Relaxed crystal structures

RbBeNbO4 (I-4), relaxed in HSE06:
{"group": "I-4", "cell": {"a": 5.589, "c": 7.932}, "sites": [["Nb", "2a", 0, 0, 0], ["Rb", "2b", 0, 0, 0.5], ["Be", "2c", 0, 0.5, 0.25], ["O", "8g", 0.0399, 0.2649, 0.1326]]}

LiBaNbO4 (I-4), relaxed in HSE06:
{"group": "I-4", "cell": {"a": 5.635, "c": 7.322}, "sites": [["Nb", "2a", 0, 0, 0], ["Ba", "2b", 0, 0, 0.5], ["Li", "2c", 0, 0.5, 0.25], ["O", "8g", 0.1491, 0.2214, 0.1449]]}

LiBaNbO4 (I-4), relaxed in r2SCAN:
{"group": "I-4", "cell": {"a": 5.638, "c": 7.278}, "sites": [["Nb", "2a", 0, 0, 0], ["Ba", "2b", 0, 0, 0.5], ["Li", "2c", 0, 0.5, 0.25], ["O", "8g", 0.151, 0.2209, 0.1476]]}

LiSrNbO4 (I-4), relaxed in r2SCAN:
{"group": "I-4", "cell": {"a": 5.456, "c": 6.844}, "sites": [["Nb", "2a", 0, 0, 0], ["Sr", "2b", 0, 0, 0.5], ["Li", "2c", 0, 0.5, 0.25], ["O", "8g", 0.1737, 0.217, 0.1555]]}

LiSrNbO4 (I-4), relaxed in HSE06:
{"group": "I-4", "cell": {"a": 5.456, "c": 6.918}, "sites": [["Nb", "2a", 0, 0, 0], ["Sr", "2b", 0, 0, 0.5], ["Li", "2c", 0, 0.5, 0.25], ["O", "8g", 0.1709, 0.2183, 0.1517]]}

AcNbO4 (Cmc21), relaxed in HSE06:
{"group": "Cmc2_1", "cell": {"a": 3.98, "b": 14.6, "c": 5.836}, "sites": [["Ac", "4a", 0, 0.8384, 0.46], ["Nb", "4a", 0, 0.4143, 0.0058], ["O", "4a", 0, 0.3398, 0.7495], ["O", "4a", 0, 0.3027, 0.2054], ["O", "4a", 0, 0.4689, 0.3552], ["O", "4a", 0, 0.9186, 0.0428]]}

AcNbO4 (I41/amd), relaxed in HSE06:
{"group": "I4_1/amd", "origin": 2, "cell": {"a": 7.773, "c": 6.999}, "sites": [["Ac", "4a", 0, 0.75, 0.125], ["Nb", "4b", 0, 0.25, 0.375], ["O", "16h", 0, 0.0703, 0.2038]]}
